Relaxed crystal structures

Na3AsO3S (R3c), relaxed in r2SCAN+rVV10:
{"group": "R3c", "cell": {"a": 8.521, "c": 11.782}, "sites": [["Na", "18b", 0.0094, 0.3174, 0], ["As", "6a", 0, 0, 0.2779], ["O", "18b", 0.0093, 0.1925, 0.8247], ["S", "6a", 0, 0, 0.0935]]}

Na2SO4 (Fddd), relaxed in r2SCAN+rVV10:
{"group": "Fddd", "origin": 2, "cell": {"a": 5.804, "b": 12.187, "c": 9.612}, "sites": [["S", "8a", 0.125, 0.125, 0.125], ["Na", "16g", 0.125, 0.125, 0.4406], ["O", "32h", -0.0222, 0.0564, 0.216]]}

Na8Si(SO4)6 (P-3), relaxed in r2SCAN+rVV10:
{"group": "P-3", "cell": {"a": 9.109, "c": 6.8}, "sites": [["Si", "1a", 0, 0, 0], ["Na", "2d", "1/3", "2/3", -0.0613], ["Na", "6g", 0.3817, 0.3197, 0.337], ["S", "6g", 0.2898, -0.0352, 0.1971], ["O", "6g", 0.173, 0.0393, 0.1582], ["O", "6g", 0.4466, 0.1063, 0.2787], ["O", "6g", 0.3198, -0.0986, 0.0152], ["O", "6g", 0.2075, -0.1675, 0.3458]]}

Na8Hf(SO4)6 (P-3), relaxed in r2SCAN+rVV10:
{"group": "P-3", "cell": {"a": 8.736, "c": 8.158}, "sites": [["Hf", "1a", 0, 0, 0], ["Na", "2d", "1/3", "2/3", 0.0294], ["Na", "6g", 0.3582, 0.3353, 0.3398], ["S", "6g", 0.3331, 0.0093, 0.2262], ["O", "6g", 0.222, 0.0805, 0.1452], ["O", "6g", 0.5057, 0.0927, 0.1481], ["O", "6g", 0.238, -0.1826, 0.2098], ["O", "6g", 0.3511, 0.0657, 0.3986]]}

Na2SO4 (P6222), relaxed in r2SCAN+rVV10:
{"group": "P6_222", "cell": {"a": 5.752, "c": 9.409}, "sites": [["S", "3c", 0.5, 0, 0], ["Na", "6i", 0.1897, 0.3794, 0], ["O", "12k", 0.7384, 0.1714, 0.0883]]}

Na2SO4 (Fddd), relaxed in r2SCAN+rVV10:
{"group": "Fddd", "origin": 2, "cell": {"a": 5.474, "b": 10.116, "c": 24.395}, "sites": [["S", "16g", 0.125, 0.125, 0.8099], ["Na", "32h", -0.113, 0.5334, 0.1873], ["O", "32h", 0.5981, 0.3819, 0.2242], ["O", "32h", 0.3625, 0.4956, 0.1557]]}

Na2SO4 (Fddd), relaxed in r2SCAN:
{"group": "Fddd", "origin": 2, "cell": {"a": 5.55, "b": 10.155, "c": 24.538}, "sites": [["S", "16g", 0.125, 0.125, 0.8104], ["Na", "32h", -0.11, 0.533, 0.1875], ["O", "32h", 0.595, 0.3835, 0.2236], ["O", "32h", 0.3597, 0.495, 0.1555]]}

Na3Li(SO4)2 (P-1), relaxed in r2SCAN+rVV10:
{"group": "P-1", "cell": {"a": 5.442, "b": 5.699, "c": 12.175, "alpha": 82.8, "beta": 103.08, "gamma": 119.08}, "sites": [["Li", "2i", 0.9307, 0.043, 0.1157], ["Na", "2i", 0.6495, 0.416, 0.1222], ["Na", "2i", 0.626, 0.0756, 0.3809], ["Na", "2i", 0.2823, 0.4324, 0.367], ["S", "2i", 0.2862, 0.7457, 0.1191], ["S", "2i", 0.9245, 0.7505, 0.3734], ["O", "2i", 0.4972, 0.7488, 0.059], ["O", "2i", 0.0536, 0.7805, 0.04], ["O", "2i", 0.1537, 0.4834, 0.1783], ["O", "2i", 0.4358, 0.971, 0.1975], ["O", "2i", 0.1978, 0.7615, 0.4344], ["O", "2i", 0.7558, 0.7483, 0.4538], ["O", "2i", -0.0166, 0.9876, 0.297], ["O", "2i", 0.7505, 0.4994, 0.3088]]}

Na2SeO4 (Fddd), relaxed in r2SCAN+rVV10:
{"group": "Fddd", "origin": 2, "cell": {"a": 5.712, "b": 10.477, "c": 24.95}, "sites": [["Se", "16g", 0.125, 0.125, 0.8097], ["Na", "32h", -0.1213, 0.5341, 0.1879], ["O", "32h", 0.6171, 0.377, 0.2266], ["O", "32h", 0.3709, 0.5054, 0.1533]]}

Na6Ca(SO4)4 (C2), relaxed in r2SCAN+rVV10:
{"group": "C2", "cell": {"a": 5.85, "b": 9.68, "c": 12.124, "beta": 87.56}, "sites": [["Ca", "2a", 0, 0.2734, 0], ["S", "2a", 0, -0.0316, 0], ["O", "4c", 0.1006, 0.0597, 0.0833], ["O", "4c", 0.8232, 0.8817, 0.0551], ["S", "4c", 0.2647, 0.7494, 0.2516], ["Na", "4c", 0.2746, 0.0676, 0.2481], ["Na", "4c", 0.274, 0.4389, 0.2456], ["O", "4c", 0.4256, 0.8385, 0.1838], ["O", "4c", 0.1296, 0.6618, 0.1795], ["O", "4c", 0.1137, 0.8435, 0.3175], ["O", "4c", 0.4014, 0.6598, 0.3224], ["S", "2b", 0, 0.5, 0.5], ["Na", "2b", 0, 0.8154, 0.5], ["Na", "2b", 0, 0.1854, 0.5], ["O", "4c", 0.1402, 0.5906, 0.569], ["O", "4c", 0.848, 0.4097, 0.5693]]}

Na6Mg(SO4)4 (C2), relaxed in r2SCAN+rVV10:
{"group": "C2", "cell": {"a": 5.766, "b": 9.461, "c": 11.942, "beta": 87.62}, "sites": [["Mg", "2a", 0, 0.2741, 0], ["S", "2a", 0, -0.0341, 0], ["O", "4c", 0.0763, 0.0622, 0.0889], ["O", "4c", 0.8071, 0.876, 0.0436], ["S", "4c", 0.2589, 0.745, 0.2446], ["Na", "4c", 0.2641, 0.066, 0.2492], ["Na", "4c", 0.2671, 0.4311, 0.2381], ["O", "4c", 0.4143, 0.8287, 0.1656], ["O", "4c", 0.1082, 0.652, 0.1816], ["O", "4c", 0.1186, 0.8477, 0.3118], ["O", "4c", 0.4056, 0.6598, 0.3172], ["S", "2b", 0, 0.5047, 0.5], ["Na", "2b", 0, 0.8247, 0.5], ["Na", "2b", 0, 0.1898, 0.5], ["O", "4c", 0.1474, 0.597, 0.5674], ["O", "4c", 0.8514, 0.4124, 0.5729]]}

Na6Mg(SO4)4 (P1), relaxed in r2SCAN+rVV10:
{"group": "P1", "cell": {"a": 5.769, "b": 5.554, "c": 11.982, "alpha": 90.38, "beta": 87.34, "gamma": 120.69}, "sites": [["Mg", "1a", 0.3205, 0.5896, 0.0097], ["S", "1a", 0.9824, 0.9405, -0.0056], ["S", "1a", 0.0148, 0.5036, 0.2475], ["S", "1a", 0.4771, 0.4774, 0.7566], ["S", "1a", 0.5015, 0.0095, 0.4979], ["Na", "1a", 0.3373, 0.147, 0.2401], ["Na", "1a", 0.7929, 0.121, 0.7428], ["Na", "1a", 0.7073, 0.8804, 0.245], ["Na", "1a", 0.1515, 0.8475, 0.7646], ["Na", "1a", 0.822, 0.6472, 0.5016], ["Na", "1a", 0.1912, 0.3794, 0.5005], ["O", "1a", 0.1681, 0.1763, 0.0661], ["O", "1a", 0.9606, 0.0587, 0.8906], ["O", "1a", 0.7145, 0.7795, 0.0549], ["O", "1a", 0.0911, 0.7551, 0.9703], ["O", "1a", 0.2646, 0.6761, 0.1736], ["O", "1a", 0.4032, 0.634, 0.8395], ["O", "1a", 0.7807, 0.3296, 0.1812], ["O", "1a", 0.5356, 0.2851, 0.8154], ["O", "1a", 0.9733, 0.7047, 0.3142], ["O", "1a", 0.7185, 0.6855, 0.6891], ["O", "1a", 0.0652, 0.3211, 0.319], ["O", "1a", 0.2493, 0.3212, 0.6837], ["O", "1a", 0.7404, 0.1928, 0.5627], ["O", "1a", 0.4497, 0.1925, 0.427], ["O", "1a", 0.2616, 0.8329, 0.5728], ["O", "1a", 0.5566, 0.8198, 0.4291]]}

Na6Ca(SO4)4 (P21/c), relaxed in r2SCAN+rVV10:
{"group": "P2_1/c", "cell": {"a": 9.539, "b": 9.352, "c": 8.241, "beta": 112.36}, "sites": [["Na", "4e", 0.1188, 0.1341, 0.6793], ["Na", "4e", 0.3197, 0.5062, 0.9646], ["Na", "4e", 0.4161, 0.6486, 0.5563], ["Ca", "2a", 0, 0, 0], ["S", "4e", 0.1426, 0.6911, 0.2039], ["S", "4e", 0.3591, 0.1656, 0.1835], ["O", "4e", 0.0077, 0.7133, 0.6458], ["O", "4e", 0.135, 0.5952, 0.3442], ["O", "4e", 0.1364, 0.6018, 0.0535], ["O", "4e", 0.2116, 0.1171, 0.1921], ["O", "4e", 0.282, 0.723, 0.7721], ["O", "4e", 0.3543, 0.1774, 0.6657], ["O", "4e", 0.3812, 0.0972, 1.0352], ["O", "4e", 0.4795, 0.1242, 0.3515]]}

Na6Ca(SO4)4 (P-1), relaxed in r2SCAN+rVV10:
{"group": "P-1", "cell": {"a": 5.611, "b": 8.755, "c": 6.8, "alpha": 92.58, "beta": 90.55, "gamma": 89.72}, "sites": [["Ca", "1a", 0, 0, 0], ["Na", "1e", 0.5, 0.5, 0], ["Na", "1h", 0.5, 0.5, 0.5], ["Na", "2i", 0.0028, 0.6994, 0.3083], ["Na", "2i", 0.5252, 0.1777, 0.3126], ["S", "2i", -0.0034, 0.3507, 0.2236], ["S", "2i", 0.5015, 0.8457, 0.2089], ["O", "2i", -0.0014, 0.2775, 0.0235], ["O", "2i", 0.9783, 0.2285, 0.3652], ["O", "2i", 0.2174, 0.4405, 0.26], ["O", "2i", 0.789, 0.4558, 0.2477], ["O", "2i", 0.4976, 0.7693, 0.0136], ["O", "2i", 0.4911, 0.7326, 0.3633], ["O", "2i", 0.2948, 0.9517, 0.2334], ["O", "2i", 0.7226, 0.9373, 0.2386]]}
